Relaxed structures: P63/mmc Sm(0001) on I4/mcm Ni2B(110)

4 cells of Sm(0001) on 3 of Ni2B(110), with [2-1-10] along [1-10]; the film is strained by +0.0% and −4.2% in the plane and +1.3% along its normal. The learned potential PET-MAD placed the film on the substrate, for up to three pairs of terminations. DFT then relaxed up to 6 Å on each side of the interface, with the rest of the substrate held and the rest of the film rigid, and the same atoms of each slab alone.

The interface (B24Ni48Sm16), relaxed in r2SCAN+rVV10:
88
Lattice="-5.9624 3.593 0 -0.2665 -7.1859 0 0 0 38.4" pbc="T T F"
Ni -0.676 -4.495 7.509
Ni -2.575 -0.902 7.509
Ni -4.474 2.691 7.509
B -2.711 -4.502 8.005
B -5.683 -2.688 8.007
B -1.619 -2.688 8.007
B -4.609 -0.909 8.005
B -0.546 -0.909 8.005
B -3.518 0.905 8.007
Ni -3.654 -2.7 8.494
Ni -5.553 0.893 8.494
Ni -1.489 0.893 8.494
Ni -1.682 -3.887 9.74
Ni -5.634 -1.505 9.748
Ni -1.57 -1.505 9.748
Ni -3.581 -0.294 9.74
Ni -3.468 2.088 9.748
Ni -5.48 3.299 9.74
Ni -3.656 -2.695 10.884
Ni -5.554 0.898 10.884
Ni -1.49 0.898 10.884
B -2.706 -4.491 11.466
B -5.689 -2.697 11.466
B -1.626 -2.697 11.466
B -4.605 -0.898 11.466
B -0.541 -0.898 11.466
B -3.524 0.896 11.466
Ni -0.674 -4.491 12.029
Ni -2.573 -0.898 12.029
Ni -4.472 2.695 12.029
Ni -2.652 -3.3 13.201
Ni -4.66 -2.09 13.201
Ni -0.596 -2.09 13.201
Ni -4.551 0.293 13.201
Ni -0.487 0.293 13.201
Ni -2.494 1.503 13.201
Ni -0.674 -4.491 14.373
Ni -2.573 -0.898 14.373
Ni -4.472 2.695 14.373
B -2.706 -4.491 14.941
B -5.688 -2.695 14.941
B -1.624 -2.695 14.941
B -4.605 -0.898 14.941
B -0.541 -0.898 14.941
B -3.522 0.898 14.941
Ni -3.652 -2.695 15.506
Ni -5.553 0.895 15.505
Ni -1.494 0.9 15.494
Ni -3.732 -5.096 16.679
Ni -5.732 -3.891 16.673
Ni -1.678 -3.88 16.692
Ni -5.638 -1.503 16.677
Ni -1.57 -1.499 16.678
Ni -3.58 -0.294 16.691
Ni -1.736 -6.297 17.824
Ni -3.663 -2.698 17.853
Ni -5.556 0.914 17.851
B -2.707 -4.518 18.408
B -5.696 -2.709 18.384
B -1.603 -2.67 18.413
B -4.612 -0.925 18.401
B -0.534 -0.88 18.393
B -3.491 0.923 18.4
Ni -4.725 -4.492 19.114
Ni -0.668 -4.483 19.094
Ni -2.575 -0.898 19.096
Ni -0.736 -6.886 20.134
Ni -2.688 -5.721 20.109
Ni -2.655 -3.289 20.074
Ni -4.707 -2.114 20.121
Ni -0.592 -2.02 20.135
Ni -4.562 0.303 20.052
Sm -0.631 -3.927 21.925
Sm -3.09 -1.167 21.932
Sm -3.972 2.352 21.941
Sm -0.526 0.287 22.84
Sm -2.753 -3.339 25.084
Sm -2.67 0.348 25.336
Sm -5.647 1.942 25.33
Sm -5.625 -1.538 25.36
Sm -0.689 -3.278 28.206
Sm -3.67 -1.482 28.206
Sm -0.556 0.315 28.206
Sm -3.537 2.111 28.206
Sm -1.746 -5.035 31.03
Sm -4.727 -3.239 31.03
Sm -1.612 -1.442 31.03
Sm -4.594 0.354 31.03

The strained slab of P63/mmc Sm(0001) alone (Sm16), relaxed in r2SCAN+rVV10:
16
Lattice="-5.9624 3.593 0 -0.2665 -7.1859 0 0 0 21.6" pbc="T T F"
Sm -0.748 -6.886 6.431
Sm -3.727 -5.088 6.444
Sm -0.615 -3.292 6.437
Sm -3.594 -1.496 6.444
Sm -2.681 -3.344 9.261
Sm -5.664 -1.549 9.257
Sm -2.547 0.248 9.259
Sm -5.53 2.044 9.257
Sm -0.75 -6.88 12.264
Sm -3.731 -5.083 12.264
Sm -0.617 -3.287 12.264
Sm -3.598 -1.49 12.264
Sm -1.673 -5.044 15.088
Sm -4.654 -3.248 15.088
Sm -1.54 -1.451 15.088
Sm -4.521 0.345 15.088

The interface (B24Ni48Sm16), relaxed in r2SCAN+rVV10:
88
Lattice="-5.9624 3.593 0 -0.2665 -7.1859 0 0 0 38.4" pbc="T T F"
Ni -3.732 -5.095 7.59
Ni -5.743 -3.885 7.59
Ni -1.679 -3.885 7.59
Ni -5.63 -1.502 7.59
Ni -1.567 -1.502 7.59
Ni -3.577 -0.292 7.59
Ni -1.754 -6.287 8.527
Ni -3.653 -2.694 8.527
Ni -5.552 0.899 8.527
B -2.707 -4.49 9.19
B -5.688 -2.692 9.189
B -1.624 -2.692 9.189
B -4.605 -0.897 9.19
B -0.541 -0.897 9.19
B -3.523 0.9 9.189
Ni -4.738 -4.489 9.793
Ni -0.674 -4.489 9.793
Ni -2.573 -0.896 9.793
Ni -0.753 -6.89 10.926
Ni -2.76 -5.682 10.924
Ni -2.652 -3.297 10.926
Ni -4.659 -2.089 10.924
Ni -0.595 -2.089 10.924
Ni -4.551 0.296 10.926
Ni -0.674 -4.491 12.1
Ni -2.573 -0.898 12.1
Ni -4.472 2.695 12.1
B -2.706 -4.491 12.668
B -5.688 -2.695 12.668
B -1.624 -2.695 12.668
B -4.605 -0.898 12.668
B -0.541 -0.898 12.668
B -3.522 0.898 12.668
Ni -3.656 -2.695 13.236
Ni -5.554 0.898 13.236
Ni -1.491 0.898 13.236
Ni -1.678 -3.886 14.408
Ni -5.633 -1.503 14.408
Ni -1.569 -1.503 14.408
Ni -3.577 -0.293 14.408
Ni -3.468 2.09 14.408
Ni -5.476 3.3 14.408
Ni -3.652 -2.697 15.576
Ni -5.554 0.9 15.581
Ni -1.491 0.897 15.582
B -2.703 -4.484 16.149
B -0.538 -0.89 16.142
B -3.529 0.893 16.141
B -5.679 -2.692 16.152
B -1.628 -2.702 16.15
B -4.604 -0.908 16.151
Ni -4.735 -4.486 16.722
Ni -0.667 -4.496 16.719
Ni -2.576 -0.903 16.72
Ni -0.751 -6.877 17.89
Ni -2.618 -3.317 17.904
Ni -4.642 -2.103 17.891
Ni -0.589 -2.077 17.869
Ni -4.562 0.283 17.888
Ni -2.505 1.493 17.868
Ni -0.685 -4.486 19.081
Ni -2.572 -0.873 19.081
Ni -4.492 2.689 19.088
B -2.794 -4.581 19.628
B -5.691 -2.698 19.614
B -1.576 -2.567 19.63
B -4.6 -0.897 19.613
B -0.517 -0.886 19.604
B -3.522 0.867 19.598
Ni -1.758 -6.228 20.212
Ni -3.57 -2.739 20.194
Ni -5.593 0.863 20.21
Sm -1.656 -3.901 22.011
Sm -1.681 -0.717 22.104
Sm -4.211 1.83 22.093
Sm -4.991 -1.869 22.18
Sm -3.654 -0.346 25.149
Sm -0.86 -5.837 25.167
Sm -3.722 -3.873 25.19
Sm -0.578 -2.207 25.182
Sm -1.691 -3.929 28.107
Sm -4.673 -2.132 28.107
Sm -1.558 -0.336 28.107
Sm -4.539 1.46 28.107
Sm -2.748 -5.686 30.931
Sm -5.729 -3.89 30.931
Sm -2.615 -2.093 30.931
Sm -5.596 -0.297 30.931
